Relaxed structures from a DFT study of CH3CH2CH adsorbed on Si-terminated C54-TiSi2(111)

They can include metastable forms and reference structures, such as a clean host or a free molecule. Learned potentials proposed many of the starting structures, and made any amorphous part.

A slab (C3H6Si48Ti24), relaxed in rev-vdW-DF2 with the first 30 atoms held:
81
Lattice="11.8869 0 0 -3.2621 11.4608 0 0 0 25" pbc="T T F"
Si 0.07 2.651 6
Si 6.014 2.651 6
Si 2.945 6.471 6
Si 8.889 6.471 6
Si -0.123 10.292 6
Si 5.82 10.292 6
Si 3.042 1.896 6.934
Si 8.986 1.896 6.934
Si -0.026 5.716 6.934
Si 5.917 5.716 6.934
Si 2.849 9.536 6.934
Si 8.792 9.536 6.934
Ti 5.072 0.384 7.256
Ti 11.016 0.384 7.256
Ti 2.004 4.204 7.256
Ti 7.947 4.204 7.256
Ti -1.065 8.024 7.256
Ti 4.879 8.024 7.256
Ti -0.968 3.448 8.19
Ti 4.975 3.448 8.19
Ti 1.907 7.269 8.19
Ti 7.85 7.269 8.19
Ti -1.162 11.089 8.19
Ti 4.782 11.089 8.19
Si 1.062 1.936 8.512
Si 7.005 1.936 8.512
Si 3.937 5.757 8.512
Si 9.88 5.757 8.512
Si 0.868 9.577 8.512
Si 6.812 9.577 8.512
Si 9.938 1.199 9.443
Si 4.009 1.206 9.451
Si 0.924 5.022 9.464
Si 6.87 5.041 9.452
Si 3.805 8.848 9.456
Si -2.138 8.852 9.459
Si 2.913 3.439 9.72
Si 8.849 3.457 9.704
Si -0.146 7.271 9.736
Si 5.801 7.277 9.732
Si 2.728 11.088 9.725
Si 8.67 11.096 9.736
Si 5.896 2.714 10.536
Si 2.832 6.53 10.534
Si 8.769 6.529 10.538
Si -0.231 10.337 10.541
Si 5.708 10.35 10.531
Si -0.103 2.689 10.626
Ti 2.01 1.172 11.105
Ti 7.923 1.18 11.083
Ti -1.084 5.009 11.122
Ti 4.865 5.006 11.117
Ti 1.803 8.821 11.132
Ti 7.75 8.832 11.134
Ti 4.941 0.449 11.886
Ti 10.866 0.44 11.937
Ti 1.908 4.286 11.887
Ti 7.814 4.265 11.876
Ti -1.204 8.092 11.901
Ti 4.734 8.084 11.897
Si 3.844 2.743 12.237
Si 9.758 2.73 12.302
Si 0.734 6.556 12.267
Si 6.689 6.564 12.26
Si -2.311 10.397 12.26
Si 3.624 10.397 12.257
Si 6.186 2.582 12.887
Si 3.077 6.436 12.895
Si 9.031 6.414 12.896
Si 5.957 10.196 12.88
Si 0.02 10.25 12.903
Si 0.56 2.542 12.965
C 10.83 2.009 13.788
H 10.74 0.879 13.919
H 8.332 2.528 15.06
C 10.508 2.561 15.192
H 10.576 3.661 15.159
H 9.038 1.033 15.714
C 9.134 2.13 15.702
H -0.6 2.218 15.896
H 8.966 2.496 16.725

A slab (C3H6Si48Ti24), relaxed in rev-vdW-DF2 with the first 30 atoms held:
81
Lattice="11.8869 0 0 -3.2621 11.4608 0 0 0 25" pbc="T T F"
Si 0.07 2.651 6
Si 6.014 2.651 6
Si 2.945 6.471 6
Si 8.889 6.471 6
Si -0.123 10.292 6
Si 5.82 10.292 6
Si 3.042 1.896 6.934
Si 8.986 1.896 6.934
Si -0.026 5.716 6.934
Si 5.917 5.716 6.934
Si 2.849 9.536 6.934
Si 8.792 9.536 6.934
Ti 5.072 0.384 7.256
Ti 11.016 0.384 7.256
Ti 2.004 4.204 7.256
Ti 7.947 4.204 7.256
Ti -1.065 8.024 7.256
Ti 4.879 8.024 7.256
Ti -0.968 3.448 8.19
Ti 4.975 3.448 8.19
Ti 1.907 7.269 8.19
Ti 7.85 7.269 8.19
Ti -1.162 11.089 8.19
Ti 4.782 11.089 8.19
Si 1.062 1.936 8.512
Si 7.005 1.936 8.512
Si 3.937 5.757 8.512
Si 9.88 5.757 8.512
Si 0.868 9.577 8.512
Si 6.812 9.577 8.512
Si 6.869 5.021 9.442
Si 3.998 1.207 9.456
Si 9.943 1.212 9.459
Si 0.94 5.027 9.451
Si -2.144 8.841 9.465
Si 3.8 8.86 9.452
Si 2.921 3.447 9.725
Si 8.865 3.455 9.735
Si -0.155 7.259 9.721
Si 5.778 7.278 9.7
Si 2.732 11.098 9.732
Si 8.672 11.09 9.736
Si -0.038 2.697 10.542
Si 5.902 2.708 10.531
Si 2.827 6.533 10.541
Si -0.237 10.349 10.534
Si 5.699 10.349 10.538
Si 8.722 6.512 10.629
Ti 1.996 1.179 11.133
Ti 7.944 1.191 11.135
Ti -1.058 4.992 11.107
Ti 4.855 4.998 11.084
Ti 1.797 8.825 11.117
Ti 7.733 8.83 11.119
Ti 4.929 0.441 11.897
Ti 10.876 0.45 11.901
Ti 1.873 4.267 11.887
Ti 7.798 4.26 11.933
Ti -1.161 8.101 11.89
Ti 4.745 8.082 11.876
Si 0.782 6.563 12.239
Si 3.817 2.753 12.254
Si 9.769 2.756 12.261
Si 6.698 6.553 12.275
Si -2.335 10.374 12.266
Si 3.621 10.382 12.26
Si 0.212 2.609 12.904
Si 6.15 2.556 12.882
Si 3.129 6.391 12.896
Si 5.963 10.231 12.894
Si 0.008 10.254 12.895
Si 9.381 6.358 12.982
C 7.747 5.823 13.77
H 7.66 4.692 13.903
H 7.429 7.474 15.128
C 7.365 6.373 15.154
H 6.305 6.126 15.348
H 9.3 6.093 16.113
H 8.191 4.715 16.305
C 8.246 5.814 16.269
H 7.934 6.201 17.25

A slab (C3H6Si48Ti24), relaxed in rev-vdW-DF2 with the first 30 atoms held:
81
Lattice="11.8869 0 0 -3.2621 11.4608 0 0 0 25" pbc="T T F"
Si 0.07 2.651 6
Si 6.014 2.651 6
Si 2.945 6.471 6
Si 8.889 6.471 6
Si -0.123 10.292 6
Si 5.82 10.292 6
Si 3.042 1.896 6.934
Si 8.986 1.896 6.934
Si -0.026 5.716 6.934
Si 5.917 5.716 6.934
Si 2.849 9.536 6.934
Si 8.792 9.536 6.934
Ti 5.072 0.384 7.256
Ti 11.016 0.384 7.256
Ti 2.004 4.204 7.256
Ti 7.947 4.204 7.256
Ti -1.065 8.024 7.256
Ti 4.879 8.024 7.256
Ti -0.968 3.448 8.19
Ti 4.975 3.448 8.19
Ti 1.907 7.269 8.19
Ti 7.85 7.269 8.19
Ti -1.162 11.089 8.19
Ti 4.782 11.089 8.19
Si 1.062 1.936 8.512
Si 7.005 1.936 8.512
Si 3.937 5.757 8.512
Si 9.88 5.757 8.512
Si 0.868 9.577 8.512
Si 6.812 9.577 8.512
Si 3.79 8.86 9.443
Si 3.991 1.209 9.455
Si 9.943 1.208 9.458
Si 0.933 5.03 9.451
Si 6.877 5.037 9.453
Si -2.142 8.847 9.46
Si 2.915 3.455 9.722
Si 8.867 3.452 9.732
Si -0.144 7.265 9.722
Si 5.778 7.281 9.736
Si 2.725 11.103 9.724
Si 8.674 11.094 9.73
Si -0.057 2.696 10.544
Si 5.902 2.685 10.539
Si 8.783 6.524 10.544
Si -0.254 10.345 10.536
Si 5.706 10.347 10.527
Si 2.854 6.549 10.624
Ti 1.99 1.179 11.124
Ti 7.94 1.18 11.124
Ti -1.062 5.006 11.122
Ti 4.867 4.976 11.089
Ti 1.78 8.839 11.09
Ti 7.735 8.821 11.141
Ti 4.926 0.439 11.894
Ti 10.882 0.443 11.895
Ti 1.87 4.239 11.898
Ti 7.814 4.254 11.899
Ti -1.183 8.07 11.896
Ti 4.716 8.059 12.002
Si 3.825 2.724 12.235
Si 6.716 6.547 12.18
Si 0.83 6.58 12.232
Si 3.621 10.394 12.231
Si 9.77 2.747 12.261
Si -2.316 10.378 12.255
Si 0.223 2.587 12.907
Si 6.154 2.598 12.904
Si 9.037 6.409 12.908
Si 0.022 10.231 12.895
Si 5.942 10.265 12.878
Si 3.13 6.121 13.039
C 4.127 7.33 14.029
H 3.487 8.129 14.444
H 5.574 5.851 14.711
H 6.729 8.072 14.927
C 5.023 6.72 15.114
C 6.019 7.727 15.695
H 4.402 6.33 15.942
H 5.496 8.613 16.091
H 6.596 7.278 16.518

A slab (C3H6Si48Ti24), relaxed in rev-vdW-DF2 with the first 30 atoms held:
81
Lattice="11.8869 0 0 -3.2621 11.4608 0 0 0 25" pbc="T T F"
Si 0.07 2.651 6
Si 6.014 2.651 6
Si 2.945 6.471 6
Si 8.889 6.471 6
Si -0.123 10.292 6
Si 5.82 10.292 6
Si 3.042 1.896 6.934
Si 8.986 1.896 6.934
Si -0.026 5.716 6.934
Si 5.917 5.716 6.934
Si 2.849 9.536 6.934
Si 8.792 9.536 6.934
Ti 5.072 0.384 7.256
Ti 11.016 0.384 7.256
Ti 2.004 4.204 7.256
Ti 7.947 4.204 7.256
Ti -1.065 8.024 7.256
Ti 4.879 8.024 7.256
Ti -0.968 3.448 8.19
Ti 4.975 3.448 8.19
Ti 1.907 7.269 8.19
Ti 7.85 7.269 8.19
Ti -1.162 11.089 8.19
Ti 4.782 11.089 8.19
Si 1.062 1.936 8.512
Si 7.005 1.936 8.512
Si 3.937 5.757 8.512
Si 9.88 5.757 8.512
Si 0.868 9.577 8.512
Si 6.812 9.577 8.512
Si -2.142 8.841 9.443
Si 3.992 1.2 9.465
Si 9.935 1.219 9.452
Si 0.932 5.032 9.459
Si 6.872 5.027 9.456
Si 3.816 8.847 9.451
Si 2.923 3.449 9.735
Si 8.869 3.457 9.733
Si -0.146 7.273 9.732
Si 5.798 7.269 9.726
Si 2.719 11.079 9.721
Si 8.655 11.097 9.704
Si -0.052 2.706 10.531
Si 5.898 2.708 10.535
Si 2.838 6.519 10.54
Si 8.775 6.529 10.528
Si 5.704 10.353 10.542
Si -0.294 10.332 10.634
Ti 1.982 1.192 11.119
Ti 7.933 1.184 11.115
Ti -1.069 5.009 11.134
Ti 4.87 5 11.132
Ti 1.817 8.812 11.106
Ti 7.733 8.821 11.088
Ti 10.882 0.443 11.876
Ti 4.973 0.458 11.891
Ti 1.866 4.273 11.898
Ti 7.799 4.264 11.897
Ti -1.215 8.081 11.926
Ti 4.747 8.089 11.887
Si 3.656 10.383 12.238
Si 3.801 2.734 12.268
Si 9.746 2.74 12.262
Si 0.755 6.577 12.26
Si 6.691 6.576 12.255
Si -2.313 10.378 12.306
Si 0.195 2.619 12.885
Si 6.144 2.611 12.895
Si 3.085 6.431 12.903
Si 9.024 6.379 12.878
Si 6.003 10.214 12.897
Si 0.364 10.173 12.985
C -1.258 9.617 13.786
H -1.347 8.477 13.86
H 1.28 0.707 14.855
C -1.639 10.047 15.218
H 2.923 0.328 15.412
H -2.705 9.799 15.373
C 1.861 0.059 15.529
H -1.071 9.423 15.93
H 1.562 0.286 16.562

A slab (C3H6Si48Ti24), relaxed in rev-vdW-DF2 with the first 30 atoms held:
81
Lattice="11.8869 0 0 -3.2621 11.4608 0 0 0 25" pbc="T T F"
Si 0.07 2.651 6
Si 6.014 2.651 6
Si 2.945 6.471 6
Si 8.889 6.471 6
Si -0.123 10.292 6
Si 5.82 10.292 6
Si 3.042 1.896 6.934
Si 8.986 1.896 6.934
Si -0.026 5.716 6.934
Si 5.917 5.716 6.934
Si 2.849 9.536 6.934
Si 8.792 9.536 6.934
Ti 5.072 0.384 7.256
Ti 11.016 0.384 7.256
Ti 2.004 4.204 7.256
Ti 7.947 4.204 7.256
Ti -1.065 8.024 7.256
Ti 4.879 8.024 7.256
Ti -0.968 3.448 8.19
Ti 4.975 3.448 8.19
Ti 1.907 7.269 8.19
Ti 7.85 7.269 8.19
Ti -1.162 11.089 8.19
Ti 4.782 11.089 8.19
Si 1.062 1.936 8.512
Si 7.005 1.936 8.512
Si 3.937 5.757 8.512
Si 9.88 5.757 8.512
Si 0.868 9.577 8.512
Si 6.812 9.577 8.512
Si 6.86 5.041 9.442
Si 4.003 1.209 9.45
Si 9.947 1.217 9.452
Si 0.929 5.025 9.461
Si -2.138 8.846 9.458
Si 3.798 8.85 9.455
Si 2.927 3.444 9.722
Si 8.845 3.459 9.735
Si -0.146 7.272 9.73
Si 5.793 7.284 9.72
Si 2.723 11.097 9.72
Si 8.675 11.091 9.734
Si -0.031 2.704 10.545
Si 2.815 6.527 10.535
Si 8.773 6.518 10.532
Si -0.253 10.335 10.546
Si 5.709 10.327 10.539
Si 5.917 2.731 10.633
Ti 2.013 1.188 11.127
Ti 7.94 1.162 11.092
Ti -1.078 5 11.148
Ti 4.845 5.022 11.072
Ti 1.794 8.82 11.124
Ti 7.747 8.819 11.126
Ti 4.934 0.412 11.895
Ti 10.883 0.431 11.9
Ti 1.899 4.244 11.899
Ti -1.199 8.078 11.897
Ti 4.735 8.079 11.891
Ti 7.767 4.235 12.003
Si 9.791 2.723 12.175
Si 3.936 2.762 12.237
Si 6.69 6.569 12.221
Si 3.634 10.362 12.227
Si 0.758 6.553 12.251
Si -2.308 10.386 12.261
Si 0.222 2.592 12.909
Si 3.096 6.409 12.893
Si 9.01 6.436 12.884
Si 0.03 10.223 12.91
Si 5.963 10.233 12.904
Si 6.266 2.208 13.069
C 7.119 3.53 14.028
H 7.995 3.053 14.505
H 5.488 4.877 14.495
C 6.341 4.402 15.009
H 6.995 5.234 15.333
H 5.126 2.855 15.949
C 5.838 3.644 16.24
H 6.671 3.162 16.774
H 5.328 4.32 16.944
